Relaxed structures from a DFT study of Ge on Si's site next to interstitial H in Si3N4 (P63/m)

They can include metastable forms and reference structures, such as a clean host or a free molecule. Learned potentials proposed many of the starting structures, and made any amorphous part.

A periodic cell (GeHN96Si71, charge +1), relaxed in HSE06:
169
Lattice="0 -13.1593 0 11.3963 -6.5797 0 -3.7988 6.5797 11.6104" pbc="T T T"
N 8.615 -15.345 0.719
Si 5.4 -14.674 0.725
Si 10.02 -14.345 0.711
N 5.208 -12.952 0.724
N 1.374 -11.196 0.731
N 8.924 -11.167 0.65
Si -0.211 -10.502 0.727
Si 7.343 -10.46 0.708
N 0.006 -8.787 0.717
N 4.816 -8.754 0.725
N 7.583 -8.757 0.727
Si 1.593 -8.118 0.722
Si 9.172 -8.093 0.721
Si 6.204 -7.718 0.725
N 1.421 -6.379 0.724
N 9.005 -6.375 0.728
N 5.181 -4.603 0.72
Si 3.608 -3.9 0.718
N 3.806 -2.189 0.727
N 1.017 -2.145 0.72
Si 2.441 -1.139 0.723
H 0.045 -4.364 0.971
N 0.069 -4.354 2.037
N 10.378 -17.572 2.179
Si 7.813 -15.834 2.178
N 6.233 -15.122 2.177
N 2.397 -13.364 2.18
N 10.004 -13.439 2.182
Si 5.177 -12.008 2.178
Ge 9.707 -11.667 2.198
Si 2.211 -11.639 2.181
N 3.8 -10.966 2.177
N 6.582 -10.983 2.178
Si 4.012 -9.253 2.177
N 10.011 -8.555 2.182
N 2.426 -8.547 2.177
N 6.174 -6.774 2.175
Si 1.487 -5.478 2.188
Si 8.975 -5.426 2.179
Si 6.01 -5.052 2.175
N 2.817 -4.41 2.179
N 7.6 -4.386 2.178
Si 0.227 -2.555 2.19
N 8.615 -15.347 3.637
Si 5.401 -14.673 3.63
N 5.208 -12.952 3.631
N 1.373 -11.197 3.629
Si -0.211 -10.503 3.632
N 0.006 -8.79 3.64
N 4.815 -8.754 3.628
N 7.581 -8.755 3.626
Si 1.59 -8.119 3.633
Si 9.17 -8.093 3.64
Si 6.202 -7.716 3.627
N 1.408 -6.381 3.631
N 9.003 -6.374 3.63
N 5.182 -4.602 3.63
Si 3.608 -3.898 3.639
N 1.026 -2.159 3.64
N 3.808 -2.189 3.629
Si 2.443 -1.14 3.637
Si 10.02 -14.347 3.65
N 8.92 -11.157 3.719
Si 7.337 -10.456 3.651
N -0.007 -4.386 5.015
Si 5.164 -12.007 5.087
Si 2.204 -11.638 5.084
N 3.791 -10.965 5.079
N 6.551 -10.97 5.097
Si 4.011 -9.254 5.082
N 2.428 -8.547 5.082
N -1.405 -6.788 5.084
N 6.182 -6.78 5.08
Si 1.381 -5.424 5.082
Si 8.975 -5.428 5.083
Si -1.599 -5.067 5.118
Si 6.009 -5.058 5.08
N 2.779 -4.403 5.074
N 7.598 -4.389 5.092
Si 0.204 -2.666 5.086
Si 7.806 -2.677 5.087
N -1.377 -1.966 5.081
N 6.227 -1.968 5.083
N 2.395 -0.202 5.085
N -1.019 2.167 5.082
N 8.616 -15.336 6.535
N 5.201 -12.957 6.534
N 1.368 -11.19 6.532
Si -0.214 -10.488 6.532
Si 7.376 -10.485 6.542
N -0.002 -8.774 6.534
N 4.816 -8.752 6.53
N 7.596 -8.773 6.53
Si 1.588 -8.1 6.532
Si 9.184 -8.098 6.536
Si -1.38 -7.736 6.539
Si 6.216 -7.733 6.527
N 1.398 -6.373 6.526
N 9 -6.376 6.533
N 5.169 -4.607 6.525
Si 3.585 -3.906 6.53
N 1.017 -2.179 6.529
N 3.797 -2.194 6.53
Si 5.387 -1.519 6.531
Si 2.42 -1.153 6.534
N 8.964 -11.191 6.553
Si 5.172 -12.007 7.984
N 3.795 -10.966 7.981
N 6.573 -10.987 7.99
Si 4.009 -9.252 7.98
N 2.426 -8.545 7.98
N -1.409 -6.784 7.987
N 6.191 -6.784 7.978
Si 1.374 -5.428 7.98
Si -1.595 -5.061 7.998
Si 6.004 -5.063 7.968
N -0.005 -4.387 7.969
N 2.774 -4.407 7.975
N 7.594 -4.387 8.007
Si 0.21 -2.673 7.983
Si 7.805 -2.671 7.981
N -1.373 -1.969 7.983
N 6.223 -1.97 7.983
N 2.386 -0.204 7.982
Si -2.421 1.153 7.979
Si 2.206 1.52 7.98
N -1.023 2.174 7.983
Si 7.381 -10.49 9.438
N 0.001 -8.773 9.436
N 4.817 -8.754 9.431
N 7.596 -8.775 9.433
Si 1.592 -8.099 9.432
Si -1.371 -7.73 9.434
Si 6.218 -7.738 9.424
N 1.401 -6.376 9.43
N -2.43 -4.61 9.443
N 5.163 -4.611 9.413
Si 3.574 -3.902 9.424
N 1.017 -2.175 9.431
N 3.795 -2.192 9.433
Si -2.21 -1.527 9.432
Si 5.381 -1.517 9.428
Si 2.415 -1.15 9.432
N -2.395 0.202 9.431
N 5.201 0.203 9.434
N 1.371 1.971 9.431
Si -0.209 2.675 9.428
N -2.778 4.407 9.432
Si 5.98 -5.076 10.847
Si 5.176 -12.008 10.884
N 3.799 -10.969 10.88
N 6.578 -10.992 10.888
Si 4.008 -9.257 10.878
N 2.428 -8.547 10.882
N -1.401 -6.781 10.883
N 6.196 -6.789 10.883
Si 1.367 -5.428 10.879
Si -1.593 -5.058 10.889
N -0.006 -4.386 10.883
N 2.755 -4.392 10.87
N 7.596 -4.385 10.949
Si 0.214 -2.674 10.882
Si 7.805 -2.638 10.871
N -1.37 -1.969 10.882
N 6.218 -1.966 10.885
N 2.382 -0.201 10.882
Si -2.393 1.14 10.871
Si 2.211 1.522 10.878
N -1.016 2.178 10.886

A periodic cell (GeHN96Si71, charge -1), relaxed in HSE06:
169
Lattice="0 -13.1593 0 11.3963 -6.5797 0 -3.7988 6.5797 11.6104" pbc="T T T"
N 8.642 -15.363 0.72
Si 5.397 -14.676 0.731
Si 10.084 -14.367 0.734
N 5.217 -12.946 0.727
N 8.815 -11.274 0.702
N 1.375 -11.231 0.722
Si -0.198 -10.521 0.722
Si 7.345 -10.427 0.695
N 0.051 -8.825 0.701
N 4.813 -8.736 0.719
N 7.593 -8.728 0.714
Si 1.617 -8.11 0.723
Si 9.192 -8.093 0.729
Si 6.208 -7.708 0.725
N 1.432 -6.391 0.725
N 9.005 -6.368 0.725
N 5.176 -4.603 0.719
Si 3.588 -3.907 0.725
N 3.805 -2.191 0.719
N 1.018 -2.133 0.714
Si 2.431 -1.147 0.716
N 10.387 -17.581 2.177
Si 7.823 -15.829 2.179
N 6.21 -15.175 2.178
N 10.108 -13.475 2.179
N 2.417 -13.37 2.175
Ge 8.37 -12.584 2.178
Si 5.183 -11.987 2.177
Si 2.215 -11.655 2.174
H 10.584 -11.26 2.177
N 3.792 -10.966 2.177
N 6.491 -10.841 2.177
Si 4.027 -9.256 2.177
N 2.443 -8.557 2.178
N 10.033 -8.527 2.177
N 6.172 -6.765 2.179
Si 1.395 -5.439 2.178
Si 8.976 -5.425 2.178
Si 6.005 -5.04 2.18
N 2.812 -4.422 2.178
N 7.601 -4.385 2.179
N 0.13 -4.32 2.177
Si 0.228 -2.634 2.176
N 8.642 -15.364 3.639
Si 5.397 -14.677 3.625
Si 10.083 -14.367 3.623
N 5.217 -12.946 3.627
N 1.374 -11.23 3.626
Si -0.199 -10.52 3.632
N 4.813 -8.736 3.635
N 7.593 -8.728 3.64
Si 1.616 -8.11 3.633
Si 9.192 -8.093 3.624
Si 6.208 -7.707 3.633
N 1.432 -6.391 3.631
N 9.005 -6.368 3.631
N 5.176 -4.603 3.642
Si 3.589 -3.907 3.631
N 3.805 -2.191 3.635
N 1.018 -2.133 3.638
Si 2.431 -1.148 3.633
N 8.815 -11.274 3.654
Si 7.345 -10.427 3.66
N 0.051 -8.825 3.657
Si 9.756 -11.666 5.009
Si 5.163 -11.998 5.083
Si 2.205 -11.647 5.083
N 3.783 -10.964 5.08
N 6.5 -10.914 5.105
Si 4.019 -9.253 5.088
N 2.438 -8.552 5.092
N -1.383 -6.812 5.065
N 6.181 -6.775 5.093
Si 1.354 -5.428 5.068
Si 8.972 -5.43 5.084
Si 6.005 -5.054 5.095
N -0.033 -4.394 5.057
N 2.765 -4.402 5.078
N 7.596 -4.388 5.093
Si 0.203 -2.684 5.068
Si 7.816 -2.675 5.082
N -1.378 -1.968 5.077
N 6.232 -1.964 5.079
N 2.41 -0.204 5.088
N -1.016 2.158 5.084
N 8.619 -15.338 6.537
N 5.205 -12.956 6.53
N 1.366 -11.197 6.532
N 8.953 -11.217 6.514
Si -0.216 -10.491 6.534
Si 7.378 -10.491 6.531
N 0.002 -8.78 6.54
N 7.596 -8.774 6.538
N 4.815 -8.745 6.541
Si 1.59 -8.099 6.532
Si 9.184 -8.103 6.529
Si -1.376 -7.734 6.523
Si 6.22 -7.731 6.54
N 1.401 -6.376 6.527
N 8.998 -6.379 6.535
N 5.165 -4.61 6.544
Si 3.578 -3.911 6.529
N 1.015 -2.179 6.523
N 3.799 -2.197 6.531
Si 5.389 -1.521 6.529
Si 2.418 -1.159 6.53
Si 5.174 -12.008 7.982
N 3.794 -10.966 7.981
N 6.572 -10.988 7.987
Si 4.01 -9.25 7.987
N 2.425 -8.547 7.987
N -1.408 -6.791 7.978
N 6.192 -6.785 7.992
Si 1.372 -5.428 7.978
Si -1.601 -5.067 7.961
Si 5.995 -5.063 8.006
N -0.008 -4.389 7.976
N 2.771 -4.406 7.977
N 7.588 -4.389 7.992
Si 0.208 -2.675 7.975
Si 7.808 -2.676 7.986
N -1.374 -1.969 7.979
N 6.225 -1.968 7.982
N 2.388 -0.205 7.979
Si -2.431 1.149 7.988
Si 2.204 1.518 7.982
N -1.027 2.169 7.984
Si 7.386 -10.492 9.432
N -0.001 -8.777 9.434
N 4.82 -8.755 9.435
N 7.6 -8.779 9.429
Si 1.589 -8.099 9.438
Si -1.381 -7.738 9.428
Si 6.224 -7.733 9.445
N 1.405 -6.376 9.433
N -2.43 -4.621 9.423
Si 3.577 -3.911 9.433
N 1.015 -2.168 9.422
N 3.797 -2.194 9.425
Si -2.208 -1.521 9.433
Si 5.386 -1.524 9.435
Si 2.419 -1.154 9.43
N -2.397 0.203 9.439
N 5.199 0.2 9.432
N 1.365 1.971 9.43
Si -0.223 2.669 9.437
N -2.783 4.399 9.439
N 5.153 -4.635 9.453
Si 5.175 -12.009 10.882
N 3.798 -10.967 10.875
N 6.583 -11.002 10.881
Si 4.017 -9.253 10.887
N 2.433 -8.544 10.888
N -1.389 -6.784 10.872
N 6.216 -6.811 10.904
Si 1.364 -5.418 10.88
Si -1.594 -5.068 10.873
N -0.015 -4.385 10.883
N 7.564 -4.394 10.908
N 2.7 -4.334 10.859
Si 0.22 -2.675 10.877
Si 7.801 -2.684 10.894
N -1.36 -1.972 10.874
N 6.22 -1.969 10.886
N 2.381 -0.196 10.876
Si -2.446 1.151 10.898
Si 2.207 1.526 10.88
N -1.035 2.177 10.888
Si 5.957 -5.086 10.957

A periodic cell (GeHN96Si71, charge +1), relaxed in DD-r2SCAN (24.8% exact exchange):
169
Lattice="0 -13.1054 0 11.3496 -6.5527 0 -3.7832 6.5527 11.5686" pbc="T T T"
N 8.893 -11.123 0.65
N 8.579 -15.283 0.717
Si 5.378 -14.612 0.722
Si 9.978 -14.288 0.708
N 5.188 -12.897 0.722
N 1.372 -11.152 0.728
Si -0.206 -10.459 0.725
Si 7.318 -10.419 0.705
N 0.008 -8.751 0.715
N 4.795 -8.719 0.723
N 7.554 -8.722 0.725
Si 1.586 -8.082 0.719
Si 9.135 -8.057 0.718
Si 6.178 -7.688 0.722
N 1.416 -6.35 0.722
N 8.969 -6.347 0.725
N 5.163 -4.585 0.718
Si 3.597 -3.884 0.715
N 3.791 -2.18 0.724
N 1.012 -2.138 0.718
Si 2.43 -1.136 0.72
H 0.045 -4.347 0.974
N 0.068 -4.337 2.033
N 10.339 -17.499 2.171
Si 7.78 -15.769 2.17
N 6.207 -15.059 2.169
N 9.964 -13.385 2.174
N 2.389 -13.311 2.172
Si 5.159 -11.956 2.17
Si 2.204 -11.593 2.173
Ge 9.67 -11.622 2.19
N 3.786 -10.921 2.169
N 6.558 -10.937 2.17
Si 3.994 -9.215 2.169
N 2.415 -8.511 2.17
N 9.969 -8.519 2.174
N 6.151 -6.748 2.167
Si 1.484 -5.454 2.18
Si 8.941 -5.402 2.171
Si 5.988 -5.034 2.167
N 2.807 -4.39 2.171
N 7.57 -4.369 2.17
Si 0.224 -2.544 2.182
N 8.579 -15.285 3.623
Si 5.379 -14.611 3.617
Si 9.979 -14.29 3.636
N 5.188 -12.896 3.618
N 1.371 -11.153 3.616
Si -0.206 -10.461 3.619
Si 7.312 -10.414 3.637
N 0.007 -8.754 3.626
N 4.794 -8.719 3.615
N 7.551 -8.719 3.613
Si 1.584 -8.083 3.62
Si 9.133 -8.058 3.627
Si 6.176 -7.687 3.614
N 1.403 -6.353 3.618
N 8.968 -6.346 3.616
N 5.164 -4.585 3.617
Si 3.596 -3.883 3.625
N 1.021 -2.151 3.626
N 3.794 -2.18 3.616
Si 2.432 -1.138 3.623
N 8.888 -11.113 3.704
N -0.005 -4.368 4.998
Si 5.147 -11.956 5.068
Si 2.198 -11.593 5.065
N 3.777 -10.92 5.061
N 6.528 -10.924 5.078
Si 3.993 -9.215 5.063
N 2.417 -8.511 5.063
N -1.398 -6.763 5.065
N 6.158 -6.755 5.062
Si 1.379 -5.4 5.064
Si 8.942 -5.404 5.065
Si -1.59 -5.049 5.098
Si 5.987 -5.04 5.062
N 2.771 -4.384 5.056
N 7.568 -4.372 5.073
Si 0.202 -2.655 5.067
Si 7.773 -2.666 5.068
N -1.372 -1.957 5.063
N 6.201 -1.959 5.064
N 2.387 -0.204 5.067
N -1.012 2.159 5.064
N 8.58 -15.274 6.511
N 5.181 -12.901 6.511
N 1.366 -11.146 6.508
N 8.931 -11.146 6.528
Si -0.209 -10.446 6.508
Si 7.35 -10.442 6.518
N 0 -8.738 6.51
N 4.796 -8.717 6.507
N 7.566 -8.737 6.507
Si 1.582 -8.064 6.508
Si 9.146 -8.063 6.512
Si -1.374 -7.706 6.516
Si 6.19 -7.703 6.504
N 1.394 -6.344 6.502
N 8.964 -6.348 6.51
N 5.152 -4.59 6.502
Si 3.575 -3.891 6.506
N 1.012 -2.171 6.505
N 3.783 -2.185 6.507
Si 5.366 -1.511 6.508
Si 2.409 -1.151 6.51
N 6.167 -6.759 7.95
Si 5.982 -5.045 7.94
N -0.003 -4.369 7.941
N 2.766 -4.388 7.946
Si 5.154 -11.955 7.955
N 3.781 -10.921 7.952
N 6.55 -10.941 7.961
Si 3.991 -9.214 7.951
N 2.415 -8.509 7.952
N -1.401 -6.759 7.958
Si 1.371 -5.404 7.951
Si -1.586 -5.043 7.968
N 7.564 -4.369 7.977
Si 0.208 -2.661 7.954
Si 7.772 -2.66 7.952
N -1.369 -1.96 7.954
N 6.197 -1.961 7.954
N 2.378 -0.206 7.953
Si -2.408 1.151 7.95
Si 2.199 1.511 7.951
N -1.015 2.166 7.955
Si 7.355 -10.448 9.404
N 0.002 -8.737 9.402
N 4.796 -8.719 9.397
N 7.566 -8.739 9.399
Si 1.586 -8.063 9.398
Si -1.366 -7.701 9.4
Si 6.192 -7.709 9.39
N 1.397 -6.348 9.396
N -2.416 -4.592 9.408
N 5.145 -4.593 9.38
Si 3.564 -3.887 9.39
N 1.013 -2.167 9.397
N 3.78 -2.183 9.399
Si -2.201 -1.518 9.398
Si 5.36 -1.508 9.394
Si 2.405 -1.148 9.398
N -2.384 0.204 9.397
N 5.181 0.204 9.4
N 1.369 1.962 9.397
Si -0.204 2.663 9.394
N -2.768 4.388 9.398
Si 5.158 -11.957 10.845
N 3.785 -10.924 10.841
N 6.554 -10.946 10.849
Si 3.991 -9.219 10.839
N 2.418 -8.511 10.843
N -1.394 -6.755 10.844
N 6.171 -6.764 10.843
Si 1.365 -5.404 10.84
Si 5.958 -5.058 10.808
Si -1.584 -5.04 10.849
N -0.005 -4.368 10.844
N 2.748 -4.373 10.831
Si 0.211 -2.663 10.843
Si 7.771 -2.627 10.832
N -1.366 -1.96 10.843
N 6.192 -1.957 10.845
N 2.374 -0.202 10.842
Si -2.381 1.138 10.831
Si 2.204 1.513 10.839
N -1.009 2.171 10.847
N 7.566 -4.367 10.908

A periodic cell (GeHN96Si71, charge -1), relaxed in DD-r2SCAN (24.8% exact exchange):
169
Lattice="0 -13.1054 0 11.3496 -6.5527 0 -3.7832 6.5527 11.5686" pbc="T T T"
N 8.607 -15.302 0.718
Si 5.375 -14.611 0.73
Si 10.041 -14.308 0.732
N 5.194 -12.888 0.725
N 1.372 -11.183 0.719
N 8.783 -11.224 0.703
Si -0.194 -10.476 0.719
Si 7.317 -10.382 0.694
N 0.051 -8.786 0.699
N 4.792 -8.699 0.717
N 7.562 -8.69 0.712
Si 1.609 -8.072 0.72
Si 9.154 -8.055 0.726
Si 6.181 -7.676 0.722
N 1.426 -6.361 0.722
N 8.969 -6.338 0.722
N 5.157 -4.583 0.717
Si 3.577 -3.889 0.723
N 3.79 -2.179 0.717
N 1.012 -2.122 0.711
Si 2.42 -1.142 0.714
N 10.348 -17.506 2.169
Si 7.789 -15.763 2.171
N 6.183 -15.11 2.17
N 10.064 -13.42 2.171
N 2.408 -13.315 2.167
Ge 8.349 -12.523 2.17
Si 5.163 -11.933 2.169
Si 2.207 -11.607 2.166
H 10.544 -11.211 2.169
N 3.776 -10.917 2.169
N 6.466 -10.792 2.17
Si 4.008 -9.214 2.17
N 2.431 -8.518 2.17
N 9.989 -8.49 2.169
N 6.147 -6.738 2.171
Si 1.392 -5.413 2.17
Si 8.942 -5.4 2.17
Si 5.982 -5.021 2.173
N 2.803 -4.4 2.17
N 7.57 -4.367 2.171
N 0.132 -4.3 2.169
Si 0.224 -2.62 2.168
N 8.607 -15.303 3.625
Si 5.375 -14.611 3.611
Si 10.04 -14.309 3.61
N 5.194 -12.888 3.613
N 1.371 -11.182 3.613
N 8.783 -11.224 3.638
Si -0.195 -10.476 3.619
Si 7.317 -10.382 3.645
N 0.051 -8.786 3.642
N 4.792 -8.699 3.622
N 7.562 -8.69 3.627
Si 1.609 -8.072 3.62
Si 9.154 -8.055 3.611
Si 6.181 -7.675 3.621
N 1.426 -6.361 3.618
N 8.969 -6.338 3.618
N 5.158 -4.583 3.629
Si 3.578 -3.889 3.618
N 3.79 -2.179 3.622
N 1.012 -2.122 3.625
Si 2.42 -1.142 3.62
N -1.378 -6.784 5.046
Si -1.63 -5.065 4.989
N -0.031 -4.373 5.038
Si 0.2 -2.669 5.05
Si 5.145 -11.944 5.064
Si 2.198 -11.599 5.065
N 3.769 -10.917 5.061
N 6.478 -10.868 5.086
Si 4 -9.212 5.069
N 2.426 -8.514 5.074
N 6.156 -6.747 5.075
Si 1.352 -5.401 5.05
Si 8.938 -5.403 5.066
Si 5.982 -5.033 5.077
N 2.757 -4.381 5.06
N 7.566 -4.368 5.075
Si 7.783 -2.662 5.063
N -1.374 -1.957 5.059
N 6.206 -1.952 5.06
N 2.4 -0.203 5.07
N -1.009 2.152 5.066
N 8.582 -15.275 6.513
N 5.184 -12.898 6.506
N 8.919 -11.169 6.489
N 1.363 -11.15 6.508
Si -0.212 -10.446 6.511
Si 7.351 -10.446 6.506
N 0.002 -8.741 6.515
N 4.794 -8.709 6.517
N 7.565 -8.736 6.514
Si 1.583 -8.061 6.509
Si 9.146 -8.065 6.505
Si -1.372 -7.703 6.499
Si 6.193 -7.699 6.517
N 1.395 -6.345 6.504
N 8.962 -6.348 6.512
N 5.147 -4.589 6.521
Si 3.567 -3.893 6.506
N 1.009 -2.169 6.5
N 3.784 -2.185 6.507
Si 5.367 -1.51 6.505
Si 2.407 -1.154 6.506
N -1.402 -6.763 7.948
Si 1.369 -5.401 7.949
Si -1.592 -5.046 7.931
N -0.007 -4.368 7.947
N 2.762 -4.385 7.949
Si 0.205 -2.661 7.946
Si 5.156 -11.954 7.953
N 3.779 -10.919 7.952
N 6.548 -10.939 7.958
Si 3.992 -9.209 7.958
N 2.414 -8.508 7.958
N 6.167 -6.758 7.963
Si 5.972 -5.042 7.979
N 7.558 -4.368 7.963
Si 7.774 -2.662 7.957
N -1.37 -1.957 7.95
N 6.198 -1.957 7.953
N 2.379 -0.205 7.95
Si -2.418 1.149 7.96
Si 2.197 1.512 7.953
N -1.02 2.163 7.955
Si 7.359 -10.447 9.397
N 0 -8.739 9.4
N 4.799 -8.718 9.401
N 7.569 -8.741 9.396
Si 1.583 -8.061 9.404
Si -1.376 -7.706 9.394
Si 6.197 -7.701 9.411
N 1.4 -6.344 9.399
N -2.417 -4.6 9.388
N 5.135 -4.614 9.421
Si 3.566 -3.893 9.4
N 1.01 -2.158 9.389
N 3.782 -2.182 9.391
Si -2.2 -1.51 9.399
Si 5.363 -1.513 9.4
Si 2.407 -1.149 9.396
N -2.387 0.207 9.405
N 5.178 0.204 9.397
N 1.363 1.964 9.396
Si -0.218 2.661 9.403
N -2.773 4.383 9.404
Si 5.156 -11.956 10.843
N 6.559 -10.953 10.841
N 3.783 -10.92 10.836
Si 3.999 -9.213 10.849
N 2.422 -8.505 10.849
N -1.383 -6.756 10.832
Si 1.361 -5.392 10.841
Si -1.585 -5.047 10.833
N -0.014 -4.364 10.844
N 2.694 -4.315 10.822
Si 0.216 -2.66 10.838
N -1.357 -1.961 10.835
N 6.193 -1.957 10.846
N 2.372 -0.195 10.836
Si 2.199 1.52 10.841
N -1.027 2.172 10.849
N 6.19 -6.783 10.865
Si 5.936 -5.065 10.92
N 7.535 -4.373 10.87
Si 7.767 -2.669 10.855
Si -2.433 1.151 10.859

A periodic cell (GeHN96Si71, charge +1), relaxed in r2SCAN:
169
Lattice="0 -13.173 0 11.4081 -6.5865 0 -3.8027 6.5865 11.6245" pbc="T T T"
N 8.624 -15.361 0.72
Si 5.406 -14.687 0.725
Si 10.03 -14.362 0.711
N 5.215 -12.964 0.725
N 1.378 -11.21 0.732
N 8.935 -11.181 0.65
Si -0.207 -10.514 0.728
Si 7.354 -10.472 0.709
N 0.008 -8.797 0.718
N 4.819 -8.763 0.726
N 7.592 -8.766 0.728
Si 1.595 -8.124 0.722
Si 9.182 -8.099 0.722
Si 6.209 -7.727 0.726
N 1.425 -6.385 0.725
N 9.015 -6.38 0.729
N 5.189 -4.609 0.721
Si 3.616 -3.904 0.719
N 3.811 -2.192 0.728
N 1.017 -2.147 0.721
Si 2.443 -1.142 0.724
H 0.045 -4.37 0.971
N 0.072 -4.358 2.042
N 10.392 -17.59 2.182
Si 7.82 -15.85 2.18
N 6.24 -15.136 2.18
N 10.017 -13.456 2.184
N 2.401 -13.379 2.183
Si 5.185 -12.018 2.18
Si 2.216 -11.653 2.183
Ge 9.718 -11.682 2.201
N 3.806 -10.977 2.179
N 6.591 -10.993 2.181
Si 4.014 -9.262 2.179
N 2.428 -8.556 2.18
N 10.02 -8.562 2.184
N 6.181 -6.782 2.178
Si 1.492 -5.483 2.19
Si 8.987 -5.43 2.181
Si 6.018 -5.059 2.178
N 2.823 -4.414 2.182
N 7.609 -4.391 2.181
Si 0.226 -2.556 2.193
N 8.624 -15.363 3.641
Si 5.407 -14.686 3.634
N 5.215 -12.963 3.635
N 1.377 -11.211 3.634
Si -0.207 -10.515 3.636
N 0.007 -8.8 3.644
N 4.819 -8.763 3.632
N 7.59 -8.764 3.631
Si 1.592 -8.125 3.637
Si 9.18 -8.099 3.644
Si 6.208 -7.726 3.631
N 1.412 -6.386 3.636
N 9.014 -6.379 3.634
N 5.19 -4.608 3.634
Si 3.615 -3.903 3.643
N 1.026 -2.161 3.644
N 3.813 -2.191 3.633
Si 2.445 -1.143 3.641
Si 10.031 -14.364 3.655
N 8.93 -11.171 3.725
Si 7.348 -10.467 3.655
N -0.005 -4.391 5.021
Si 5.173 -12.018 5.093
Si 2.209 -11.653 5.09
N 3.796 -10.977 5.085
N 6.561 -10.98 5.103
Si 4.014 -9.263 5.088
N 2.43 -8.555 5.088
N -1.405 -6.798 5.09
N 6.189 -6.789 5.086
Si 1.386 -5.428 5.088
Si 8.988 -5.432 5.089
Si -1.598 -5.076 5.123
Si 6.018 -5.066 5.087
N 2.785 -4.407 5.08
N 7.607 -4.394 5.098
Si 0.203 -2.668 5.091
Si 7.813 -2.68 5.093
N -1.379 -1.966 5.087
N 6.233 -1.968 5.089
N 2.399 -0.204 5.091
N -1.017 2.17 5.088
N 8.625 -15.352 6.543
N 5.208 -12.968 6.542
N 1.373 -11.203 6.54
Si -0.21 -10.5 6.54
Si 7.388 -10.496 6.55
N 0 -8.783 6.542
N 4.82 -8.762 6.538
N 7.605 -8.782 6.538
Si 1.59 -8.106 6.54
Si 9.194 -8.104 6.544
Si -1.381 -7.746 6.548
Si 6.221 -7.743 6.535
N 1.402 -6.378 6.533
N 9.011 -6.381 6.541
N 5.178 -4.613 6.534
Si 3.593 -3.911 6.538
N 1.018 -2.181 6.537
N 3.802 -2.196 6.538
Si 5.393 -1.518 6.539
Si 2.422 -1.156 6.542
N 8.976 -11.204 6.56
Si 5.181 -12.017 7.994
N 3.8 -10.977 7.99
N 6.583 -10.998 7.999
Si 4.011 -9.261 7.989
N 2.428 -8.552 7.99
N -1.409 -6.793 7.997
N 6.198 -6.793 7.988
Si 1.379 -5.432 7.99
Si -1.594 -5.069 8.007
Si 6.012 -5.071 7.978
N -0.003 -4.392 7.979
N 2.78 -4.411 7.985
N 7.603 -4.391 8.017
Si 0.209 -2.675 7.992
Si 7.812 -2.673 7.991
N -1.375 -1.969 7.992
N 6.229 -1.971 7.993
N 2.39 -0.207 7.991
Si -2.421 1.157 7.989
Si 2.211 1.519 7.99
N -1.021 2.177 7.993
Si 7.393 -10.502 9.449
N 0.002 -8.782 9.447
N 4.821 -8.764 9.442
N 7.605 -8.785 9.444
Si 1.594 -8.104 9.443
Si -1.373 -7.74 9.446
Si 6.224 -7.749 9.435
N 1.405 -6.381 9.441
N 5.171 -4.617 9.425
Si 3.582 -3.907 9.435
N 1.018 -2.178 9.443
N 3.8 -2.194 9.445
Si -2.212 -1.527 9.443
Si 5.387 -1.516 9.439
Si 2.417 -1.154 9.444
N -2.396 0.204 9.443
N 5.208 0.205 9.446
N 1.376 1.972 9.442
Si -0.205 2.677 9.439
N -2.782 4.411 9.444
N -2.429 -4.616 9.454
Si 5.184 -12.019 10.897
N 3.804 -10.98 10.893
N 6.588 -11.003 10.901
Si 4.011 -9.266 10.892
N 2.431 -8.554 10.896
N -1.401 -6.79 10.896
N 6.203 -6.799 10.895
Si 1.372 -5.432 10.892
Si -1.593 -5.066 10.902
Si 5.988 -5.085 10.861
N -0.005 -4.39 10.896
N 2.761 -4.396 10.883
Si 0.212 -2.676 10.895
Si 7.812 -2.639 10.885
N -1.372 -1.97 10.895
N 6.224 -1.967 10.898
N 2.386 -0.203 10.895
Si -2.392 1.143 10.884
Si 2.215 1.521 10.891
N -1.014 2.181 10.899
N 7.605 -4.389 10.963
